Relaxed surfaces of TlBiPb2Cs4F12 (R-3)

Miller indices refer to the conventional cell with roughly a = 7.0 Å, c = 33.2 Å. A slab's termination, or an adsorbate's site, needn't be the most stable one. Unless it was free, the lattice is the bulk crystal's, which may come from another functional.

A (10-11) slab (4 Bi, 16 Cs, 48 F, 8 Pb and 4 Tl atoms), relaxed in r2SCAN with the first 26 atoms held:
80
Lattice="11.7315 0 0 4.1939 13.3872 0 0 0 28.3288" pbc="T T F"
F 9.807 5.578 12.28
F 11.904 12.272 12.28
Pb 9.736 0.625 12.692
Pb 11.833 7.319 12.692
F 11.617 1.869 12.969
F 13.714 8.563 12.969
F 6.86 4.614 13.143
F 8.957 11.308 13.143
Cs 5.697 1.891 13.471
Cs 7.794 8.584 13.471
F 12.917 5.582 13.677
F 15.013 12.275 13.677
Tl 2.097 3.018 14.164
Tl 4.194 9.712 14.164
F 3.009 0.455 14.651
F 5.106 7.149 14.651
Cs 10.229 4.146 14.858
Cs 12.326 10.84 14.858
F 9.065 1.423 15.186
F 11.162 8.116 15.186
F 4.308 4.168 15.359
F 6.405 10.861 15.359
Pb 6.19 5.411 15.637
Pb 8.287 12.105 15.637
F 6.118 0.459 16.049
F 8.215 7.152 16.049
Tl 4.373 13.365 8.482
Cs 7.857 1.223 9.334
Cs 10.052 7.666 9.328
F 9.244 4.684 9.413
F 11.479 11.707 9.418
F 5.097 11.363 9.489
F 1.887 1.233 9.605
Pb 3.946 2.359 9.721
F 2.894 4.258 9.669
Pb 6.152 9.241 9.732
F 4.177 8.309 9.972
F 8.591 10.163 10.106
F 6.228 3.537 10.375
F 10.541 0.157 10.548
Cs 11.918 3.738 10.625
Cs 14.016 10.38 10.631
F 12.516 6.681 10.677
F 5.375 0.421 10.811
F 7.354 7.233 10.756
Bi 10.106 11.527 11.13
Bi 7.92 4.865 11.191
F 11.099 9.585 11.462
F 8.777 2.911 11.664
F 3.369 2.487 11.827
Cs 3.768 6.124 11.789
F 5.813 9.827 11.813
Cs 6.1 12.845 12.062
Cs 4.385 13.273 16.267
F 12.209 2.903 16.515
Cs 2.523 6.606 16.54
F 14.654 10.243 16.501
F 9.245 9.819 16.665
F 6.923 3.145 16.867
Bi 10.102 7.865 17.138
Bi 7.916 1.203 17.199
F 12.648 12.309 17.518
F 10.668 5.497 17.573
Cs 4.006 2.35 17.698
F 5.506 6.049 17.651
Cs 6.104 8.993 17.704
F 7.482 12.574 17.78
F 11.795 9.193 17.954
F 9.431 2.567 18.222
F 2.114 4.421 18.356
Pb 11.87 3.489 18.597
Pb 14.076 10.371 18.608
F 3.397 8.472 18.66
F 4.403 11.497 18.724
F 1.194 1.367 18.84
F 6.543 1.023 18.91
F 8.778 8.047 18.916
Cs 7.97 5.064 19.001
Cs 10.165 11.507 18.995
Tl 6.112 12.753 19.847

A (0001) slab (2 Bi, 8 Cs, 24 F, 4 Pb and 2 Tl atoms), relaxed in r2SCAN with the first 18 atoms held:
40
Lattice="7.0144 0 0 0 12.1492 0 0 0 27.3904" pbc="T T F"
Cs 0 0 12.025
Cs 3.507 6.075 12.025
F 4.068 0.269 12.376
F 1.706 2.417 12.376
F 4.748 3.388 12.376
F 0.561 6.343 12.376
F 5.213 8.492 12.376
F 1.24 9.463 12.376
Bi 3.507 2.025 13.695
Bi 0 8.099 13.695
F 2.267 0.661 15.014
F 5.308 1.632 15.014
F 2.947 3.781 15.014
F 5.774 6.736 15.014
F 1.801 7.707 15.014
F 6.454 9.855 15.014
Cs 0 4.05 15.365
Cs 3.507 10.124 15.365
Tl 0.017 12.135 8.369
Cs 3.568 2.453 9.72
Cs 0.081 7.73 9.696
F 5.457 10.816 9.743
F 6.672 1.99 9.792
F 1.964 11.541 9.773
F 1.712 4.704 9.893
F 5.542 5.133 9.901
F 2.963 8.362 9.852
Pb 3.496 10.182 10.956
Pb 7.013 3.986 11.108
Pb 0.002 0.064 16.282
Pb 3.518 6.017 16.434
F 4.051 7.837 17.539
F 1.472 11.066 17.489
F 5.302 11.495 17.497
F 0.342 2.06 17.599
F 5.05 4.658 17.617
F 1.557 5.383 17.647
Cs 3.447 1.597 17.67
Cs 6.934 8.469 17.695
Tl 6.998 4.064 19.021

A (10-14) slab (3 Bi, 12 Cs, 36 F, 6 Pb and 3 Tl atoms), relaxed in r2SCAN with the first 20 atoms held:
60
Lattice="7.0144 0 0 0 13.6686 0 0 0 29.3619" pbc="T T F"
F 5.308 10.999 13.083
F 5.265 0.758 13.246
F 4.748 7.833 13.232
F 5.681 4.555 13.271
Tl 3.507 2.87 13.549
Pb 0 6.383 13.478
Bi 3.507 9.704 13.549
Pb 0 13.026 13.619
F 1.334 1.185 13.826
F 1.749 4.981 13.851
F 2.267 11.575 13.865
F 1.706 8.409 14.014
F 6.599 6.35 15.712
F 4.068 9.682 15.745
Cs 3.507 13.449 15.821
Cs 0 3.099 15.894
Cs 3.507 6.24 16.097
Cs 0 9.559 16.169
F 6.454 13.326 16.246
F 3.923 2.989 16.279
Pb 3.493 2.745 8.75
Bi 6.994 6.164 8.785
Tl 0.033 13.096 8.864
F 1.529 4.636 8.995
Pb 3.457 9.582 8.958
F 1.929 1.211 9.181
F 5.453 4.65 9.168
F 1.525 7.702 9.201
F 5.069 1.276 9.334
F 1.926 11.132 9.28
F 5.471 7.683 9.365
F 4.985 11.072 9.508
F 0.119 6.032 10.845
F 3.344 3.081 10.891
Cs 3.492 6.052 11.148
Cs 0.015 9.677 11.069
Cs 3.485 13.14 11.125
Cs 0.004 2.698 11.189
F 3.197 9.359 11.198
F 0.31 13.098 11.358
F 2.104 8.299 18.151
F 1.164 11.372 18.173
Pb 3.529 10.068 18.347
F 2.039 0.664 18.356
F 1.943 4.445 18.439
Tl 7.003 6.411 18.426
F 5.165 8.515 18.582
Bi 0.031 13.258 18.569
Pb 3.625 2.892 18.658
F 5.033 4.684 18.965
F 5.355 11.861 19.069
F 5.793 1.335 19.415
Cs 3.358 6.689 20.413
Cs 0.175 9.65 20.546
F 3.176 9.8 20.534
F 0.638 12.827 20.612
Cs 0.216 3.592 20.838
F 2.965 2.756 20.936
F 0.482 6.607 20.87
Cs 3.497 13.451 20.873

A (10-14) slab (3 Bi, 12 Cs, 36 F, 6 Pb and 3 Tl atoms), relaxed in r2SCAN with the first 28 atoms held:
60
Lattice="7.0144 0 0 0 13.6686 0 0 0 31.2084" pbc="T T F"
F 3.092 3.48 13.05
F 0.561 6.812 13.083
Cs 3.507 0.23 13.232
Cs 0 10.579 13.16
Cs 0 3.37 13.435
Cs 3.507 6.689 13.508
F 0.416 0.119 13.617
F 2.947 10.456 13.584
F 5.308 11.729 15.315
F 5.265 1.488 15.478
F 5.681 5.284 15.503
F 4.748 8.563 15.464
Pb 0 7.112 15.71
Tl 3.507 3.6 15.78
Bi 3.507 10.434 15.78
Pb 0 0.087 15.851
F 1.334 1.915 16.058
F 1.749 5.711 16.083
F 2.267 12.304 16.097
F 1.706 9.139 16.246
F 6.599 7.08 17.944
F 4.068 10.412 17.976
Cs 3.507 0.51 18.053
Cs 0 3.829 18.125
Cs 3.507 6.97 18.329
Cs 0 10.289 18.401
F 6.454 0.387 18.477
F 3.923 3.719 18.51
F 4.293 2.741 8.65
Cs 3.582 7.559 8.704
F 6.346 6.544 8.812
Cs 0.001 3.605 8.884
F 3.597 10.548 8.867
Cs 3.658 13.607 9.095
F 1.742 5.647 10.317
F 2.039 2.05 10.586
Pb 3.662 3.6 10.78
Bi 0.063 7.006 10.888
F 1.743 8.745 10.882
Tl 0.075 0.134 11.071
Pb 3.554 10.367 11.118
F 2.032 12.054 11.172
F 6.015 5.149 11.295
F 5.068 8.024 11.296
F 5.147 1.988 11.352
F 5.134 12.214 11.363
F 1.428 12.605 19.752
F 1.478 1.871 19.859
F 2.009 8.856 20.187
F 1.958 5.241 20.267
F 5.415 1.944 20.388
F 4.977 8.854 20.382
F 5.542 12.38 20.379
Bi 6.976 0.342 20.489
Tl 6.919 7.075 20.469
Pb 3.492 3.591 20.632
Pb 3.517 10.581 20.552
F 4.892 5.352 20.747
Cs 3.307 7.267 22.385
F 3.434 9.964 22.669

A (10-11) slab (6 Bi, 24 Cs, 72 F, 12 Pb and 6 Tl atoms), relaxed in r2SCAN with the first 50 atoms held:
120
Lattice="11.7315 0 0 4.1939 13.3872 0 0 0 34.3033" pbc="T T F"
Cs 5.697 1.891 13.471
Cs 7.794 8.584 13.471
F 12.917 5.582 13.677
F 15.013 12.275 13.677
Tl 2.097 3.018 14.164
Tl 4.194 9.712 14.164
F 3.009 0.455 14.651
F 5.106 7.149 14.651
Cs 10.229 4.146 14.858
Cs 12.326 10.84 14.858
F 9.065 1.423 15.186
F 11.162 8.116 15.186
F 4.308 4.168 15.359
F 6.405 10.861 15.359
Pb 6.19 5.411 15.637
Pb 8.287 12.105 15.637
F 6.118 0.459 16.049
F 8.215 7.152 16.049
Cs 2.364 6.61 16.374
Cs 4.461 13.303 16.374
F 0.936 2.946 16.672
F 3.033 9.64 16.672
F 7.195 3.308 17.004
F 9.292 10.002 17.004
Bi 7.963 1.181 17.152
Bi 10.06 7.874 17.152
F 10.827 5.747 17.299
F 12.924 12.44 17.299
F 5.354 6.109 17.631
F 7.451 12.802 17.631
Cs 3.927 2.445 17.929
Cs 6.023 9.139 17.929
F 9.807 1.903 18.254
F 11.904 8.596 18.254
Pb 11.833 3.644 18.667
Pb 13.93 10.337 18.667
F 1.982 4.887 18.944
F 4.079 11.581 18.944
F 6.86 0.939 19.117
F 8.957 7.632 19.117
Cs 7.794 4.909 19.445
Cs 9.891 11.603 19.445
F 1.185 1.906 19.652
F 3.282 8.6 19.652
Tl 4.194 6.037 20.139
Tl 6.291 12.73 20.139
F 5.106 3.473 20.626
F 7.203 10.167 20.626
Cs 10.229 0.471 20.833
Cs 12.326 7.164 20.833
Tl 4.241 13.353 8.551
Cs 7.8 1.127 9.499
F 9.219 4.729 9.491
Cs 10.019 7.616 9.484
F 11.521 11.615 9.5
F 5.053 11.369 9.557
F 1.694 1.255 9.658
Pb 3.855 2.291 9.746
F 2.865 4.231 9.795
Pb 6.092 9.237 9.777
F 4.103 8.328 9.991
F 5.98 3.288 10.534
F 8.487 9.919 10.49
F 10.506 0.214 10.669
Cs 11.879 3.763 10.722
F 5.22 0.301 10.828
F 12.482 6.755 10.806
F 7.133 7.133 10.776
Cs 14.019 10.401 10.767
Bi 7.725 4.852 11.152
Bi 10.069 11.492 11.195
F 11.181 9.647 11.741
F 8.711 2.978 11.796
Cs 3.731 6.155 11.831
F 3.287 2.328 11.853
F 5.723 9.792 11.861
Cs 6.054 12.853 12.105
F 9.404 5.76 12.196
F 11.747 12.456 12.291
Pb 9.704 0.677 12.834
Pb 11.762 7.358 12.845
F 11.559 1.874 13.215
F 6.812 4.779 13.176
F 13.644 8.511 13.207
F 9.115 11.394 13.239
F 4.366 0.487 21.089
F 11.005 4.354 21.065
F 6.476 7.237 21.096
F 13.308 10.97 21.128
Pb 6.221 1.684 21.47
Pb 8.357 8.391 21.459
F 8.372 3.293 22.012
F 10.716 9.988 22.108
Cs 2.333 2.896 22.199
F 0.907 0.034 22.45
F 2.665 5.957 22.443
Cs 4.657 9.594 22.472
F 11.408 12.77 22.507
F 8.938 6.101 22.563
Bi 10.051 4.257 23.108
Bi 12.394 10.897 23.151
F 10.705 2.06 23.476
Cs 6.1 5.347 23.536
F 12.987 8.616 23.528
F 7.637 8.994 23.497
F 5.419 2.148 23.635
Cs 8.241 11.985 23.581
F 11.632 5.83 23.813
F 14.139 12.46 23.77
F 4.285 7.421 24.312
Pb 2.296 6.511 24.526
F 5.523 11.518 24.509
Pb 0.339 0.07 24.557
F 2.5 1.106 24.645
F 3.335 4.38 24.746
Cs 8.125 1.234 24.804
F 8.599 4.134 24.803
Cs 10.1 8.133 24.819
F 10.901 11.019 24.812
Tl 4.147 2.395 25.752

A (10-14) slab (5 Bi, 20 Cs, 60 F, 10 Pb and 5 Tl atoms), relaxed in r2SCAN with the first 40 atoms held:
100
Lattice="7.0144 0 0 0 13.6686 0 0 0 39.1484" pbc="T T F"
F 6.599 6.35 15.712
F 4.068 9.682 15.745
Cs 3.507 13.449 15.821
Cs 0 3.099 15.894
Cs 3.507 6.24 16.097
Cs 0 9.559 16.169
F 6.454 13.326 16.246
F 3.923 2.989 16.279
F 1.801 0.93 17.976
F 1.758 4.358 18.14
F 1.24 11.433 18.125
F 2.173 8.154 18.165
Tl 0 6.469 18.442
Pb 3.507 9.982 18.372
Bi 0 13.304 18.442
Pb 3.507 2.957 18.512
F 4.841 4.785 18.719
F 5.257 8.581 18.745
F 5.774 1.506 18.759
F 5.213 12.008 18.908
F 3.092 9.95 20.605
F 0.561 13.282 20.638
Cs 0 3.38 20.715
Cs 3.507 6.699 20.787
Cs 0 9.839 20.99
F 2.947 3.257 21.139
Cs 3.507 13.158 21.063
F 0.416 6.589 21.172
F 5.308 4.53 22.87
F 4.748 1.364 23.019
F 5.265 7.958 23.033
F 5.681 11.754 23.058
Bi 3.507 3.235 23.335
Tl 3.507 10.069 23.335
Pb 0 13.582 23.265
Pb 0 6.556 23.406
F 1.334 8.384 23.613
F 1.749 12.18 23.638
F 2.267 5.105 23.652
F 1.706 1.939 23.801
Pb 3.533 2.747 8.81
Bi 0.034 6.167 8.832
Tl 0.04 13.105 8.948
Pb 3.534 9.599 9.018
F 1.595 4.642 9.062
F 5.488 4.655 9.197
F 1.956 1.229 9.289
F 1.564 7.706 9.264
F 5.106 1.267 9.413
F 5.544 7.7 9.405
F 2.007 11.121 9.501
F 5.031 11.088 9.675
F 3.417 3.1 10.944
F 0.136 6.01 10.89
Cs 3.563 6.066 11.219
F 3.377 9.147 11.185
Cs 0.078 9.688 11.183
Cs 0.043 2.736 11.279
Cs 3.493 13.209 11.252
F 0.216 13.134 11.412
F 5.662 4.642 13.432
F 5.307 0.815 13.505
Pb 0.028 6.401 13.547
F 5.471 10.861 13.537
Tl 3.551 2.952 13.628
F 4.827 7.808 13.646
Bi 3.589 9.641 13.645
Pb 0.023 13.049 13.711
F 1.447 1.143 13.853
F 1.68 4.899 13.92
F 2.244 11.446 14.014
F 1.912 8.293 14.253
F 6.537 13.452 25.442
F 4.045 3.11 25.537
Cs 6.991 10.312 25.543
Cs 3.519 7.067 25.57
Cs 3.517 13.453 25.809
Cs 6.992 3.073 25.866
F 3.964 10.228 25.866
F 6.492 7.082 26.028
F 1.159 4.963 27.812
F 2.09 1.874 27.895
Pb 3.535 3.626 28.049
F 2.105 7.909 28.121
F 2.009 11.689 28.191
Tl 0.021 13.623 28.163
F 5.168 2.072 28.307
Bi 0.07 6.848 28.31
Pb 3.681 10.119 28.36
F 5.383 5.451 28.716
F 5.087 11.896 28.751
F 5.793 8.562 29.189
Cs 3.394 0.269 30.134
Cs 0.2 3.219 30.233
F 3.199 3.381 30.257
F 0.667 6.335 30.349
F 0.513 0.151 30.589
Cs 3.54 6.951 30.594
F 3.033 9.946 30.58
Cs 0.27 10.807 30.564
